Relaxed structures from a DFT study of interstitial H at the I2 stacking fault on (0001) in CdSe (P63mc)

They can include metastable forms and reference structures, such as a clean host or a free molecule. Learned potentials proposed many of the starting structures, and made any amorphous part.

A guest at one site (Cd96HSe96, charge +1), relaxed in r2SCAN:
193
Lattice="13.0197 -7.5169 0 0 15.0338 0 -2.1699 -1.2528 28.3137" pbc="T T T"
Cd 0.001 0.004 -0.002
Se 10.85 -3.74 2.645
Se 4.349 -0.001 2.647
Se 2.172 3.777 2.645
Se 8.673 7.516 2.648
Se 6.509 -3.753 2.652
Se 0.001 0.011 2.668
Se 8.68 0.008 2.653
Se 6.513 3.763 2.653
Se 10.85 3.763 2.662
Se 0.001 7.522 2.652
Se 4.341 7.525 2.652
Se 2.172 11.279 2.662
Cd 10.833 -6.245 3.488
Cd 4.343 -2.502 3.523
Cd 8.676 -2.498 3.514
Cd 2.188 1.271 3.487
Cd 6.511 1.26 3.518
Cd 10.852 1.253 3.518
Cd 0.001 5.019 3.521
Cd 4.345 5.02 3.514
Cd 8.679 5.015 3.524
Cd 2.17 8.77 3.518
Cd 6.51 8.777 3.518
Cd 0.001 12.531 3.512
Se 10.816 -6.233 6.161
Se 4.341 -2.504 6.196
Se 8.67 -2.497 6.181
Se 10.855 1.245 6.188
Se 2.205 1.284 6.161
Se 6.51 1.261 6.186
Se 0.001 5.015 6.19
Se 4.351 5.02 6.181
Se 8.681 5.013 6.196
Se 2.167 8.762 6.188
Se 6.512 8.778 6.186
Se 0.001 12.53 6.199
Cd 0.001 0.035 6.85
Cd 8.675 0.005 7.049
Cd 10.846 3.747 7.028
Cd 4.347 7.522 7.049
Cd 2.176 11.265 7.028
Cd 6.513 -3.756 7.066
Cd 10.841 -3.732 7.053
Cd 4.35 0.001 7.052
Cd 2.181 3.785 7.053
Cd 6.509 3.761 7.066
Cd 0.001 7.514 7.073
Cd 8.672 7.518 7.051
Se 0.001 0.404 9.593
Se 6.507 -3.764 9.731
Se 10.846 -3.709 9.722
Se 4.351 -0.012 9.723
Se 8.649 -0.014 9.715
Se 10.792 3.725 9.717
Se 2.176 3.807 9.722
Se 6.515 3.752 9.73
Se 0.001 7.541 9.738
Se 4.373 7.503 9.715
Se 8.671 7.505 9.723
Se 2.231 11.241 9.717
H -0.001 14.041 10.047
Cd 8.658 -2.5 10.625
Cd 10.803 1.194 10.616
Cd 6.512 1.257 10.626
Cd 0.001 5.04 10.631
Cd 4.363 5.017 10.625
Cd 2.219 8.711 10.616
Cd 6.51 8.774 10.626
Cd 10.688 -6.155 10.685
Cd 4.376 -2.495 10.659
Cd 2.334 1.361 10.686
Cd 8.646 5.022 10.659
Cd 0.002 11.794 10.886
Se 10.851 -6.268 13.302
Se 4.362 -2.525 13.295
Se 8.687 -2.511 13.277
Se 2.171 1.249 13.302
Se 6.504 1.244 13.277
Se 10.857 1.256 13.272
Se 0.001 5.017 13.278
Se 4.335 5.006 13.277
Se 8.66 4.992 13.295
Se 2.165 8.773 13.272
Se 6.517 8.761 13.278
Se 0.001 12.518 13.359
Cd 8.67 -5.007 14.188
Cd 2.224 -1.258 14.181
Cd 6.529 -1.255 14.181
Cd 10.849 -1.252 14.17
Cd 0.001 2.524 14.177
Cd 4.352 2.509 14.188
Cd 8.676 2.478 14.176
Cd 2.172 6.266 14.17
Cd 6.492 6.262 14.181
Cd 10.797 6.259 14.181
Cd 0.001 9.978 14.245
Cd 4.345 9.995 14.177
Se 8.68 -5.015 16.83
Se 2.169 -1.257 16.824
Se 6.512 -1.257 16.826
Se 10.849 -1.256 16.818
Se 0 2.505 16.821
Se 4.341 2.502 16.83
Se 8.679 2.499 16.822
Se 2.173 6.262 16.818
Se 6.509 6.26 16.826
Se 10.852 6.26 16.823
Se 4.342 10.015 16.823
Se 0.001 10.01 16.869
Cd 6.509 -3.762 17.714
Cd 10.85 -3.759 17.713
Cd 0.001 0.001 17.712
Cd 4.342 -0.005 17.715
Cd 8.682 -0.005 17.718
Cd 2.171 3.758 17.711
Cd 6.512 3.755 17.715
Cd 10.839 3.757 17.72
Cd 0.001 7.491 17.728
Cd 4.34 7.511 17.718
Cd 8.679 7.512 17.715
Cd 2.182 11.273 17.72
Se 6.51 -3.76 20.365
Se 10.851 -3.76 20.363
Se 0 -0.002 20.362
Se 4.34 -0.002 20.365
Se 8.681 -0.001 20.367
Se 2.17 3.757 20.362
Se 6.512 3.757 20.365
Se 10.849 3.759 20.369
Se 0.001 7.511 20.375
Se 4.341 7.515 20.368
Se 8.681 7.515 20.365
Se 2.172 11.275 20.369
Cd 8.68 -5.013 21.243
Cd 2.17 -1.252 21.248
Cd 6.511 -1.254 21.244
Cd 10.848 -1.257 21.25
Cd 0.001 2.504 21.244
Cd 4.341 2.505 21.242
Cd 8.68 2.504 21.249
Cd 2.173 6.26 21.249
Cd 6.512 6.262 21.246
Cd 10.851 6.264 21.249
Cd 0 10.021 21.244
Cd 4.342 10.021 21.247
Se 8.68 -5.012 23.899
Se 2.169 -1.251 23.902
Se 6.511 -1.251 23.899
Se 10.85 -1.251 23.903
Se 0.002 2.505 23.899
Se 4.341 2.507 23.897
Se 8.682 2.507 23.904
Se 2.171 6.265 23.903
Se 6.512 6.265 23.902
Se 10.851 6.265 23.903
Se -0.001 10.024 23.9
Se 4.34 10.024 23.901
Cd 6.511 -3.756 24.772
Cd 10.85 -3.758 24.769
Cd 0 0.002 24.779
Cd 4.341 0.002 24.771
Cd 8.679 0.002 24.777
Cd 2.172 3.759 24.772
Cd 6.511 3.759 24.773
Cd 10.851 3.76 24.78
Cd 0.001 7.52 24.775
Cd 4.341 7.518 24.773
Cd 8.681 7.518 24.778
Cd 2.169 11.276 24.773
Se 6.508 -3.753 27.432
Se 10.851 -3.753 27.428
Se 0 0.003 27.439
Se 4.342 0.005 27.431
Se 8.681 0.005 27.437
Se 2.174 3.763 27.432
Se 6.512 3.76 27.433
Se 10.851 3.763 27.442
Se 0.001 7.522 27.436
Se 4.34 7.521 27.433
Se 8.682 7.52 27.439
Se 2.169 11.277 27.433
Cd 4.34 -5.007 28.301
Cd 8.68 -5.003 28.294
Cd 2.174 -1.251 28.296
Cd 6.51 -1.248 28.302
Cd 0.002 2.514 28.294
Cd 4.342 2.509 28.302
Cd 8.681 2.509 28.308
Cd -2.169 6.267 28.3
Cd 2.171 6.269 28.301
Cd 6.508 6.266 28.296
Cd 0.001 10.026 28.308

A guest at one site (Cd96HSe96, charge +1), relaxed in r2SCAN:
193
Lattice="13.0197 -7.5169 0 0 15.0338 0 -2.1699 -1.2528 28.3137" pbc="T T T"
Cd 0.001 0.001 0.064
Se 6.518 -3.761 2.648
Se 10.849 -3.724 2.633
Se 4.37 -0.014 2.633
Se 8.68 0.001 2.647
Se 10.823 3.742 2.633
Se 2.173 3.793 2.633
Se 6.503 3.755 2.648
Se 0.001 7.527 2.648
Se 4.341 7.518 2.647
Se 8.651 7.503 2.633
Se 2.199 11.259 2.633
Se 0.001 0.001 2.778
Cd 10.767 -6.215 3.466
Cd 4.353 -2.511 3.517
Cd 8.672 -2.495 3.527
Cd 10.847 1.243 3.526
Cd 2.254 1.302 3.467
Cd 6.522 1.257 3.527
Cd 0.001 5.027 3.517
Cd 4.349 5.021 3.527
Cd 8.668 5.006 3.517
Cd 2.174 8.76 3.527
Cd 6.499 8.774 3.526
Cd 0.001 12.433 3.466
Cd 0.001 0.001 6.103
Se 10.78 -6.222 6.164
Se 4.358 -2.514 6.182
Se 8.678 -2.502 6.19
Se 2.241 1.295 6.164
Se 6.514 1.255 6.19
Se 10.85 1.251 6.19
Se 0.001 5.032 6.182
Se 4.343 5.015 6.19
Se 8.664 5.003 6.182
Se 2.172 8.768 6.19
Se 6.507 8.772 6.19
Se 0.001 12.449 6.163
Cd 6.524 -3.765 7.084
Cd 10.861 -3.711 7.073
Cd 4.376 -0.03 7.074
Cd 8.681 0.001 7.073
Cd 10.806 3.745 7.073
Cd 2.161 3.806 7.074
Cd 6.497 3.752 7.084
Cd 0.001 7.534 7.084
Cd 4.341 7.518 7.073
Cd 8.645 7.487 7.073
Cd 2.216 11.262 7.073
H 0.004 0.003 8.656
Se 6.513 -3.758 9.74
Se 10.852 -3.733 9.731
Se 4.361 -0.012 9.731
Se 8.681 0.002 9.731
Se 10.829 3.749 9.73
Se 2.169 3.784 9.731
Se 6.509 3.759 9.74
Se 0.001 7.521 9.74
Se 4.341 7.518 9.731
Se 8.661 7.505 9.731
Se 2.193 11.266 9.731
Se 0.002 0.002 10.125
Cd 4.353 -2.511 10.648
Cd 8.67 -2.492 10.629
Cd 10.846 1.238 10.629
Cd 6.527 1.258 10.629
Cd 0.001 5.027 10.648
Cd 4.352 5.025 10.629
Cd 8.669 5.006 10.647
Cd 2.176 8.756 10.629
Cd 6.495 8.775 10.629
Cd 10.692 -6.171 10.693
Cd 2.331 1.346 10.695
Cd 0.001 12.346 10.693
Se 10.842 -6.258 13.32
Se 4.347 -2.508 13.29
Se 8.682 -2.505 13.28
Se 2.18 1.259 13.322
Se 6.509 1.253 13.28
Se 10.851 1.256 13.28
Se 0.001 5.02 13.29
Se 4.339 5.011 13.28
Se 8.674 5.009 13.289
Se 2.171 8.773 13.28
Se 6.512 8.771 13.28
Se 0.001 12.52 13.32
Cd 8.662 -4.999 14.195
Cd 2.186 -1.261 14.184
Cd 6.518 -1.249 14.173
Cd 10.845 -1.247 14.174
Cd 0.001 2.525 14.184
Cd 4.36 2.518 14.197
Cd 8.679 2.5 14.172
Cd 2.177 6.271 14.173
Cd 6.504 6.268 14.172
Cd 10.835 6.256 14.185
Cd 0.001 10.003 14.195
Cd 4.342 10.017 14.174
Se 8.677 -5.008 16.838
Se 2.17 -1.252 16.83
Se 6.511 -1.251 16.823
Se 10.849 -1.252 16.824
Se 0 2.507 16.83
Se 4.346 2.51 16.84
Se 8.681 2.507 16.822
Se 2.172 6.266 16.823
Se 6.511 6.266 16.822
Se 10.849 6.265 16.83
Se 0 10.02 16.838
Se 4.339 10.023 16.824
Cd 6.505 -3.754 17.713
Cd 10.85 -3.755 17.715
Cd 0 0.001 17.713
Cd 4.343 0 17.711
Cd 8.681 0.003 17.71
Cd 2.17 3.762 17.711
Cd 6.519 3.764 17.717
Cd 10.848 3.758 17.713
Cd 0.001 7.512 17.713
Cd 4.342 7.517 17.71
Cd 8.678 7.517 17.713
Cd 2.172 11.275 17.715
Se 6.512 -3.758 20.366
Se 10.85 -3.76 20.369
Se -0.001 0 20.367
Se 4.338 -0.001 20.364
Se 8.68 0.005 20.363
Se 2.167 3.758 20.364
Se 6.515 3.763 20.37
Se 10.85 3.762 20.367
Se 0.001 7.52 20.366
Se 4.344 7.516 20.363
Se 8.682 7.517 20.367
Se 2.168 11.278 20.369
Cd 8.68 -5.013 21.246
Cd 2.168 -1.25 21.247
Cd 6.511 -1.25 21.234
Cd 10.849 -1.252 21.234
Cd 0 2.504 21.247
Cd 4.341 2.508 21.231
Cd 8.684 2.508 21.249
Cd 2.172 6.265 21.234
Cd 6.514 6.268 21.249
Cd 10.85 6.265 21.247
Cd -0.002 10.025 21.245
Cd 4.34 10.023 21.234
Se 8.68 -5.018 23.906
Se 6.511 -1.251 23.892
Se 10.85 -1.251 23.891
Se 2.163 -1.247 23.907
Se 0.001 2.499 23.907
Se 4.341 2.507 23.889
Se 8.688 2.511 23.908
Se 2.171 6.265 23.892
Se 6.518 6.27 23.908
Se 10.85 6.265 23.908
Se -0.007 10.028 23.905
Se 4.34 10.024 23.891
Cd 6.509 -3.756 24.76
Cd 10.85 -3.755 24.76
Cd -0.007 -0.003 24.795
Cd 4.342 0.003 24.76
Cd 8.68 0 24.761
Cd 2.172 3.76 24.76
Cd 6.508 3.759 24.76
Cd 10.851 3.768 24.795
Cd 0.001 7.517 24.76
Cd 4.339 7.519 24.761
Cd 8.688 7.515 24.795
Cd 2.172 11.276 24.759
Se 6.505 -3.754 27.422
Se 10.85 -3.752 27.422
Se 4.346 0.005 27.422
Se 8.681 -0.005 27.423
Se 2.176 3.763 27.422
Se 6.506 3.757 27.422
Se 0.001 7.513 27.422
Se 4.335 7.521 27.423
Se 2.175 11.274 27.422
Se -0.012 -0.006 27.465
Se 10.851 3.774 27.465
Se 8.693 7.511 27.465
Cd 4.343 -5.011 28.296
Cd 8.677 -4.998 28.279
Cd 2.182 -1.254 28.279
Cd 6.51 -1.252 28.296
Cd 0.004 2.519 28.279
Cd 4.339 2.506 28.296
Cd 8.672 2.499 28.279
Cd -2.169 6.268 28.296
Cd 2.17 6.265 28.296
Cd 6.499 6.262 28.279
Cd 0.009 10.016 28.279

A guest at one site (Cd96HSe96, charge +1), relaxed in r2SCAN:
193
Lattice="13.0197 -7.5169 0 0 15.0338 0 -2.1699 -1.2528 28.3137" pbc="T T T"
Cd 6.512 -3.752 0.013
Cd 10.854 -3.752 0.014
Cd 0.007 0.006 0.018
Cd 4.343 0.005 0.008
Cd 8.679 0.003 0.01
Cd 2.174 3.761 0.008
Cd 6.511 3.761 0.016
Cd 10.853 3.762 0.008
Cd 0.005 7.518 0.013
Cd 4.341 7.517 0.01
Cd 8.683 7.52 0.008
Cd 2.176 11.279 0.014
Se 6.511 -3.755 2.668
Se 10.852 -3.754 2.668
Se 0.003 0.003 2.672
Se 4.341 0.003 2.664
Se 8.679 0.003 2.666
Se 2.172 3.76 2.664
Se 6.51 3.76 2.669
Se 10.85 3.761 2.664
Se 0.002 7.518 2.668
Se 4.34 7.517 2.666
Se 8.681 7.518 2.664
Se 2.174 11.277 2.668
Cd 10.849 -6.261 3.536
Cd 4.341 -2.501 3.541
Cd 8.681 -2.503 3.54
Cd 2.174 1.257 3.543
Cd 6.51 1.255 3.542
Cd 10.851 1.255 3.536
Cd 0.003 5.013 3.541
Cd 4.34 5.013 3.542
Cd 8.681 5.014 3.541
Cd 2.172 8.772 3.54
Cd 6.51 8.772 3.536
Cd 0.001 12.528 3.536
Se 10.845 -6.26 6.196
Se 4.339 -2.504 6.202
Se 8.679 -2.506 6.2
Se 2.17 1.255 6.204
Se 6.508 1.254 6.203
Se 10.85 1.253 6.196
Se 0 5.012 6.202
Se 4.339 5.012 6.203
Se 8.679 5.012 6.201
Se 2.168 8.772 6.2
Se 6.509 8.773 6.196
Se 0 12.525 6.196
Cd 6.509 -3.757 7.068
Cd 10.85 -3.757 7.069
Cd -0.005 -0.001 7.052
Cd 4.34 0 7.072
Cd 8.681 0.001 7.062
Cd 2.168 3.761 7.072
Cd 6.509 3.76 7.07
Cd 10.849 3.757 7.064
Cd -0.001 7.518 7.068
Cd 4.34 7.52 7.062
Cd 8.677 7.52 7.064
Cd 2.17 11.277 7.069
Se 6.508 -3.756 9.734
Se 10.849 -3.759 9.735
Se -0.018 -0.009 9.717
Se 4.338 0 9.739
Se 8.684 -0.003 9.727
Se 2.167 3.759 9.739
Se 6.506 3.758 9.738
Se 10.848 3.753 9.729
Se 0 7.517 9.734
Se 4.338 7.524 9.728
Se 8.672 7.521 9.729
Se 2.168 11.278 9.735
Cd 10.843 -6.265 10.593
Cd 4.338 -2.508 10.597
Cd 8.679 -2.506 10.594
Cd 2.148 1.242 10.564
Cd 6.517 1.247 10.581
Cd 10.85 1.25 10.597
Cd -0.004 5.014 10.597
Cd 4.337 5.023 10.582
Cd 8.682 5.015 10.577
Cd 2.168 8.772 10.594
Cd 6.506 8.774 10.597
Cd -0.006 12.526 10.593
Se 2.124 1.228 13.237
Se 10.839 -6.266 13.26
Se 4.339 -2.514 13.267
Se 8.678 -2.501 13.261
Se 6.526 1.242 13.26
Se 10.846 1.249 13.265
Se -0.009 5.018 13.267
Se 4.337 5.034 13.26
Se 8.698 5.024 13.251
Se 2.171 8.769 13.261
Se 6.503 8.771 13.265
Se -0.009 12.523 13.26
Cd 4.321 2.497 13.923
Cd 8.675 -5.007 14.121
Cd 2.166 -1.277 14.126
Cd 6.505 -1.27 14.134
Cd 10.839 -1.251 14.147
Cd -0.024 2.517 14.126
Cd 8.687 2.53 14.097
Cd 2.151 6.271 14.134
Cd 6.533 6.261 14.097
Cd -0.001 10.019 14.121
Cd 4.334 10.016 14.147
Cd 10.864 6.274 14.151
Se 3.986 2.304 16.66
Se 8.674 -4.97 16.786
Se 2.125 -1.285 16.794
Se 6.53 -1.252 16.803
Se 10.849 -1.241 16.811
Se -0.052 2.485 16.794
Se 8.741 2.475 16.784
Se 2.179 6.284 16.803
Se 6.513 6.336 16.784
Se 10.829 6.254 16.814
Se 0.031 10 16.786
Se 4.348 10.018 16.811
H 5.188 2.998 17.144
Cd 6.505 -3.758 17.708
Cd 10.83 -3.738 17.705
Cd -0.025 -0.013 17.713
Cd 10.929 3.744 17.69
Cd -0.003 7.516 17.708
Cd 8.705 7.596 17.69
Cd 2.176 11.251 17.705
Cd 4.323 -0.198 17.753
Cd 8.688 -0.024 17.752
Cd 1.988 3.845 17.753
Cd 4.322 7.539 17.752
Cd 7.156 4.133 17.96
Se 10.85 3.764 20.346
Se 8.683 7.517 20.346
Se 6.512 -3.759 20.36
Se 10.849 -3.755 20.356
Se 0.004 0.004 20.361
Se 4.348 -0.016 20.373
Se 8.682 0.005 20.388
Se 2.159 3.776 20.373
Se 6.531 3.773 20.436
Se -0.001 7.522 20.36
Se 4.344 7.519 20.388
Se 2.171 11.276 20.356
Cd 4.304 2.487 21.233
Cd 10.854 6.269 21.248
Cd 8.683 -5.011 21.252
Cd 2.159 -1.262 21.261
Cd 6.525 -1.268 21.275
Cd 10.86 -1.257 21.259
Cd -0.015 2.503 21.261
Cd 8.723 2.495 21.306
Cd 2.162 6.288 21.275
Cd 6.521 6.31 21.306
Cd 0 10.028 21.252
Cd 4.34 10.036 21.259
Se 8.686 -5.007 23.901
Se 10.857 -1.251 23.907
Se 2.174 -1.247 23.906
Se 6.515 -1.25 23.917
Se 0.006 2.509 23.906
Se 4.35 2.513 23.88
Se 8.693 2.507 23.939
Se 2.173 6.269 23.917
Se 6.517 6.278 23.939
Se 10.853 6.267 23.897
Se 0.005 10.028 23.901
Se 4.344 10.03 23.907
Cd 6.516 -3.759 24.796
Cd 10.855 -3.755 24.792
Cd 0.001 0.002 24.789
Cd 4.343 0.01 24.788
Cd 8.689 -0.007 24.804
Cd 2.178 3.759 24.788
Cd 6.514 3.762 24.795
Cd 10.868 3.77 24.804
Cd 0.001 7.525 24.796
Cd 4.337 7.531 24.804
Cd 8.698 7.53 24.804
Cd 2.174 11.281 24.792
Se 6.513 -3.756 27.446
Se 10.854 -3.756 27.443
Se 0.003 0.003 27.441
Se 4.342 0.006 27.439
Se 2.175 3.76 27.439
Se 6.51 3.76 27.444
Se 0.002 7.521 27.446
Se 2.173 11.28 27.443
Se 8.683 0.001 27.452
Se 10.856 3.764 27.452
Se 4.341 7.522 27.452
Se 8.687 7.521 27.452

A guest at one site (Cd96HSe96, charge +1), relaxed in r2SCAN:
193
Lattice="13.0197 -7.5169 0 0 15.0338 0 -2.1699 -1.2528 28.3137" pbc="T T T"
Cd 6.509 -3.755 0.006
Cd 10.851 -3.756 0.005
Cd 0.001 0.002 0.011
Cd 4.34 0 0.009
Cd 8.679 0 0.007
Cd 2.169 3.76 0.009
Cd 6.51 3.76 0.01
Cd 10.85 3.761 0.002
Cd 0.001 7.517 0.006
Cd 4.339 7.518 0.007
Cd 8.681 7.518 0.002
Cd 2.171 11.278 0.005
Se 6.508 -3.755 2.663
Se 10.853 -3.756 2.662
Se 0.002 0.002 2.668
Se 4.34 0.002 2.668
Se 8.678 0.002 2.665
Se 2.171 3.759 2.668
Se 6.509 3.759 2.668
Se 10.847 3.761 2.66
Se 0.001 7.515 2.663
Se 4.34 7.517 2.665
Se 8.68 7.516 2.66
Se 2.173 11.279 2.662
Cd 10.847 -6.262 3.527
Cd 4.34 -2.502 3.539
Cd 8.681 -2.506 3.528
Cd 2.171 1.255 3.54
Cd 6.509 1.254 3.539
Cd 10.852 1.255 3.526
Cd 0.002 5.012 3.539
Cd 4.34 5.012 3.539
Cd 8.679 5.012 3.537
Cd 2.169 8.773 3.527
Cd 6.512 8.773 3.526
Cd -0.001 12.527 3.527
Se 10.844 -6.261 6.189
Se 4.34 -2.503 6.202
Se 8.681 -2.51 6.189
Se 2.171 1.255 6.205
Se 6.51 1.255 6.204
Se 10.856 1.256 6.188
Se 0.001 5.012 6.202
Se 4.34 5.012 6.204
Se 8.679 5.012 6.201
Se 2.166 8.775 6.189
Se 6.515 8.775 6.188
Se -0.001 12.523 6.189
Cd -0.009 -0.004 7.037
Cd 8.689 -0.003 7.037
Cd 4.34 7.528 7.037
Cd 6.512 -3.757 7.062
Cd 10.849 -3.759 7.062
Cd 4.34 0 7.07
Cd 2.169 3.761 7.07
Cd 6.512 3.761 7.069
Cd 10.85 3.758 7.062
Cd 0.001 7.52 7.062
Cd 8.679 7.52 7.062
Cd 2.168 11.277 7.062
Se 6.514 -3.752 9.728
Se 10.852 -3.763 9.728
Se -0.038 -0.02 9.705
Se 4.34 0.011 9.744
Se 8.717 -0.02 9.706
Se 2.178 3.755 9.744
Se 6.502 3.755 9.743
Se 10.847 3.753 9.728
Se 0.007 7.519 9.728
Se 8.673 7.519 9.728
Se 4.34 7.561 9.706
Se 2.166 11.282 9.728
Cd 2.117 1.224 10.538
Cd 6.562 1.224 10.539
Cd 4.34 5.073 10.539
Cd 10.837 -6.263 10.601
Cd 4.34 -2.507 10.58
Cd 8.686 -2.515 10.601
Cd 10.862 1.254 10.602
Cd -0.002 5.014 10.58
Cd 8.682 5.014 10.58
Cd 2.164 8.782 10.601
Cd 6.516 8.782 10.602
Cd -0.006 12.519 10.601
Se 2.109 1.219 13.236
Se 6.57 1.219 13.236
Se 4.34 5.082 13.236
Se 10.85 -6.262 13.265
Se 4.34 -2.53 13.25
Se 8.679 -2.505 13.265
Se 10.849 1.255 13.266
Se -0.022 5.025 13.25
Se 8.702 5.025 13.25
Se 2.169 8.771 13.265
Se 6.51 8.77 13.266
Se 0.001 12.529 13.265
Cd 4.339 2.507 13.357
Cd 8.68 -5.01 14.144
Cd 2.187 -1.301 14.145
Cd 6.492 -1.3 14.145
Cd -0.034 2.547 14.145
Cd 8.713 2.547 14.145
Cd 2.119 6.275 14.145
Cd 6.561 6.274 14.145
Cd 0 10.024 14.144
Cd 10.832 -1.242 14.16
Cd 10.867 6.275 14.16
Cd 4.34 10.004 14.16
H 4.343 2.509 15.757
Se 8.68 -5.01 16.802
Se 2.15 -1.26 16.802
Se 6.53 -1.26 16.802
Se 10.853 -1.253 16.815
Se -0.017 2.494 16.802
Se 8.696 2.494 16.802
Se 2.173 6.287 16.802
Se 6.507 6.286 16.802
Se 10.846 6.263 16.815
Se 0 10.024 16.802
Se 4.34 10.028 16.815
Se 4.341 2.508 17.227
Cd 6.517 -3.77 17.706
Cd 10.835 -3.757 17.707
Cd -0.014 -0.007 17.725
Cd 8.693 -0.007 17.725
Cd 10.865 3.76 17.706
Cd -0.008 7.532 17.706
Cd 4.34 7.534 17.726
Cd 8.687 7.532 17.706
Cd 2.163 11.264 17.706
Cd 4.34 -0.191 17.783
Cd 2.003 3.856 17.783
Cd 6.679 3.857 17.787
Se 6.51 -3.757 20.357
Se 10.849 -3.757 20.357
Se 0.002 0.002 20.369
Se 4.34 -0.011 20.409
Se 8.678 0.002 20.37
Se 2.159 3.766 20.409
Se 6.521 3.766 20.412
Se 10.85 3.76 20.357
Se 0 7.519 20.357
Se 4.34 7.516 20.37
Se 8.68 7.519 20.357
Se 2.17 11.276 20.357
Cd 8.68 -5.01 21.248
Cd 10.852 -1.253 21.25
Cd 10.848 6.264 21.25
Cd 0 10.024 21.248
Cd 4.34 10.027 21.25
Cd 2.155 -1.266 21.274
Cd 6.525 -1.266 21.274
Cd -0.02 2.501 21.274
Cd 4.339 2.507 21.279
Cd 8.701 2.501 21.275
Cd 2.165 6.286 21.274
Cd 6.515 6.287 21.275
Se 8.68 -5.01 23.899
Se 2.166 -1.253 23.918
Se 6.513 -1.254 23.919
Se 10.851 -1.252 23.901
Se -0.004 2.504 23.918
Se 4.339 2.507 23.919
Se 8.685 2.505 23.919
Se 2.17 6.27 23.919
Se 6.51 6.271 23.919
Se 10.849 6.265 23.901
Se 0 10.024 23.899
Se 4.34 10.026 23.9
Cd 6.511 -3.763 24.791
Cd 10.844 -3.755 24.79
Cd -0.006 -0.002 24.797
Cd 4.34 -0.004 24.795
Cd 8.686 -0.003 24.796
Cd 2.165 3.762 24.795
Cd 6.514 3.762 24.791
Cd 10.856 3.763 24.792
Cd -0.005 7.522 24.791
Cd 4.339 7.526 24.796
Cd 8.685 7.522 24.792
Cd 2.169 11.271 24.79
Se 6.51 -3.758 27.444
Se 10.85 -3.757 27.442
Se 0 0.001 27.449
Se 4.339 0.001 27.447
Se 8.68 0 27.448
Se 2.17 3.759 27.447
Se 6.508 3.759 27.444
Se 10.851 3.762 27.444
Se -0.001 7.519 27.444
Se 4.339 7.519 27.448
Se 8.682 7.519 27.444
Se 2.17 11.277 27.442
